Relaxed surfaces of La2Pt8As (Amm2)

Miller indices refer to the conventional cell with roughly a = 4.3 Å, b = 17.8 Å, c = 5.5 Å. A slab's termination, or an adsorbate's site, needn't be the most stable one. Unless it was free, the lattice is the bulk crystal's, which may come from another functional.

A (010) slab (1 As, 2 La and 8 Pt atoms), relaxed in r2SCAN with the first 5 atoms held:
11
Lattice="4.2911 0 0 0 5.5055 0 0 0 22.4987" pbc="T T F"
As 2.146 1.639 6.39
Pt 0 2.728 6.843
Pt 2.146 4.806 6.803
Pt 2.146 2.787 8.578
La 0 5.5 8.794
Pt 0 2.76 10.174
Pt 2.146 4.186 10.993
Pt 2.146 1.416 11.096
Pt 0 0.076 12.002
La 0 2.863 13.12
Pt 2.146 5.148 13.516

A (010) slab (1 As, 2 La and 8 Pt atoms), relaxed in r2SCAN with the first 6 atoms held:
11
Lattice="4.2911 0 0 0 5.5055 0 0 0 22.4987" pbc="T T F"
Pt 2.146 5.18 6.511
La 0 2.882 6.901
Pt 0 0.095 8.021
Pt 2.146 1.426 8.967
Pt 2.146 4.179 9.024
Pt 0 2.775 9.839
La 0 0.034 11.332
Pt 2.146 2.758 11.411
Pt 0 2.704 13.16
Pt 2.146 4.776 13.225
As 2.146 1.627 13.635

A (010) slab with H added as an adsorbate (2 As, 1 H, 4 La and 16 Pt atoms), relaxed in r2SCAN with the first 10 atoms held:
23
Lattice="4.2911 5.5055 0 -4.2911 5.5055 0 0 0 22.4987" pbc="T T F"
As -2.146 7.145 6.39
As 2.146 7.145 6.39
Pt 0 2.728 6.843
Pt -2.146 4.806 6.803
Pt 2.146 4.806 6.803
Pt 0 8.234 6.843
Pt -2.146 2.787 8.578
Pt 2.146 2.787 8.578
La 0 5.5 8.794
La 0 11.005 8.794
Pt 0.024 2.779 10.17
Pt -0.024 8.285 10.169
Pt -2.145 4.227 10.944
Pt 2.146 6.908 10.938
Pt 2.146 4.164 11.136
Pt -2.145 6.955 11.237
Pt -0.003 0.055 11.958
Pt 0.003 5.561 11.957
La -0.134 2.841 13.104
La 0.135 8.346 13.104
Pt 2.145 5.901 13.447
Pt -2.146 5.171 13.529
H -2.147 4.481 14.97

A (010) slab with S added as an adsorbate (2 As, 4 La, 16 Pt and 1 S atoms), relaxed in r2SCAN with the first 10 atoms held:
23
Lattice="4.2911 5.5055 0 -4.2911 5.5055 0 0 0 22.4987" pbc="T T F"
As -2.146 7.145 6.39
As 2.146 7.145 6.39
Pt 0 2.728 6.843
Pt -2.146 4.806 6.803
Pt 2.146 4.806 6.803
Pt 0 8.234 6.843
Pt -2.146 2.787 8.578
Pt 2.146 2.787 8.578
La 0 5.5 8.794
La 0 11.005 8.794
Pt -0.002 2.766 10.184
Pt 0.001 8.273 10.183
Pt -2.145 4.187 10.969
Pt 2.145 4.184 10.995
Pt -2.145 6.926 11.066
Pt 2.145 6.932 11.105
Pt 0.015 0.06 11.936
Pt -0.016 5.566 11.939
La 0.01 2.805 13.214
La -0.017 8.312 13.214
Pt 2.146 5.439 13.435
Pt -2.147 5.211 13.454
S 2.139 3.727 14.953

A (010) slab with S added as an adsorbate (2 As, 4 La, 16 Pt and 1 S atoms), relaxed in r2SCAN with the first 10 atoms held:
23
Lattice="4.2911 5.5055 0 -4.2911 5.5055 0 0 0 22.4987" pbc="T T F"
As -2.146 7.145 6.39
As 2.146 7.145 6.39
Pt 0 2.728 6.843
Pt -2.146 4.806 6.803
Pt 2.146 4.806 6.803
Pt 0 8.234 6.843
Pt -2.146 2.787 8.578
Pt 2.146 2.787 8.578
La 0 5.5 8.794
La 0 11.005 8.794
Pt 0.001 2.753 10.172
Pt 0 8.33 10.167
Pt -2.079 6.922 11.046
Pt 2.079 6.922 11.046
Pt -2.08 4.175 11.066
Pt 2.08 4.176 11.068
Pt 0.001 0.042 11.665
Pt -0.001 5.559 12.198
La -0.001 2.738 13.115
La 0.001 8.388 13.113
Pt -2.372 5.611 13.484
Pt 2.374 5.602 13.483
S 0.001 0.09 14.857

A (010) slab (2 As, 4 La and 16 Pt atoms), relaxed in r2SCAN with the first 10 atoms held:
22
Lattice="4.2911 5.5055 0 -4.2911 5.5055 0 0 0 22.4987" pbc="T T F"
As -2.146 7.145 6.39
As 2.146 7.145 6.39
Pt 0 2.728 6.843
Pt -2.146 4.806 6.803
Pt 2.146 4.806 6.803
Pt 0 8.234 6.843
Pt -2.146 2.787 8.578
Pt 2.146 2.787 8.578
La 0 5.5 8.794
La 0 11.005 8.794
Pt 0 2.803 10.176
Pt 0 8.309 10.177
Pt -2.145 6.872 10.948
Pt 2.145 6.872 10.949
Pt -2.145 4.149 11.097
Pt 2.145 4.149 11.097
Pt -0.001 5.476 11.998
Pt 0.001 10.98 11.998
La -0.001 2.702 13.113
La 0 8.207 13.115
Pt -2.145 6.024 13.494
Pt 2.145 6.016 13.493

A (010) slab with H added as an adsorbate (2 As, 1 H, 4 La and 16 Pt atoms), relaxed in HSE06+D4 with the first 10 atoms held:
23
Lattice="4.2911 5.5055 0 -4.2911 5.5055 0 0 0 22.4987" pbc="T T F"
As -2.146 7.145 6.39
As 2.146 7.145 6.39
Pt 0 2.728 6.843
Pt -2.146 4.806 6.803
Pt 2.146 4.806 6.803
Pt 0 8.234 6.843
Pt -2.146 2.787 8.578
Pt 2.146 2.787 8.578
La 0 5.5 8.794
La 0 11.005 8.794
Pt 0.021 2.767 10.122
Pt -0.021 8.273 10.122
Pt -2.146 4.226 10.882
Pt 2.145 6.926 10.939
Pt 2.145 4.161 11.091
Pt -2.145 6.958 11.184
Pt 0.003 0.056 11.844
Pt -0.003 5.562 11.845
La -0.126 2.84 12.997
La 0.127 8.346 12.997
Pt 2.146 5.825 13.387
Pt -2.146 5.094 13.456
H -2.145 4.225 14.804

A (010) slab (2 As, 4 La and 16 Pt atoms), relaxed in HSE06+D4 with the first 10 atoms held:
22
Lattice="4.2911 5.5055 0 -4.2911 5.5055 0 0 0 22.4987" pbc="T T F"
As -2.146 7.145 6.39
As 2.146 7.145 6.39
Pt 0 2.728 6.843
Pt -2.146 4.806 6.803
Pt 2.146 4.806 6.803
Pt 0 8.234 6.843
Pt -2.146 2.787 8.578
Pt 2.146 2.787 8.578
La 0 5.5 8.794
La 0 11.005 8.794
Pt 0 2.806 10.115
Pt 0 8.313 10.116
Pt -2.145 6.87 10.907
Pt 2.145 6.869 10.907
Pt -2.145 4.145 11.053
Pt 2.145 4.144 11.057
Pt -0.001 5.463 11.885
Pt 0.001 10.968 11.885
La -0.003 2.685 12.976
La 0.002 8.19 12.977
Pt -2.145 6.016 13.421
Pt 2.145 6.009 13.42

A (010) slab with S added as an adsorbate (2 As, 4 La, 16 Pt and 1 S atoms), relaxed in HSE06+D4 with the first 10 atoms held:
23
Lattice="4.2911 5.5055 0 -4.2911 5.5055 0 0 0 22.4987" pbc="T T F"
As -2.146 7.145 6.39
As 2.146 7.145 6.39
Pt 0 2.728 6.843
Pt -2.146 4.806 6.803
Pt 2.146 4.806 6.803
Pt 0 8.234 6.843
Pt -2.146 2.787 8.578
Pt 2.146 2.787 8.578
La 0 5.5 8.794
La 0 11.005 8.794
Pt 0 8.31 10.141
Pt 0.001 2.752 10.156
Pt -2.089 4.161 11.012
Pt 2.09 4.162 11.013
Pt -2.088 6.905 10.983
Pt 2.088 6.905 10.983
Pt 0.001 0.021 11.611
Pt -0.001 5.539 12.048
La 0 2.724 13.025
La 0.001 8.353 13.008
Pt -2.347 5.611 13.417
Pt 2.348 5.606 13.415
S 0 0.103 14.724
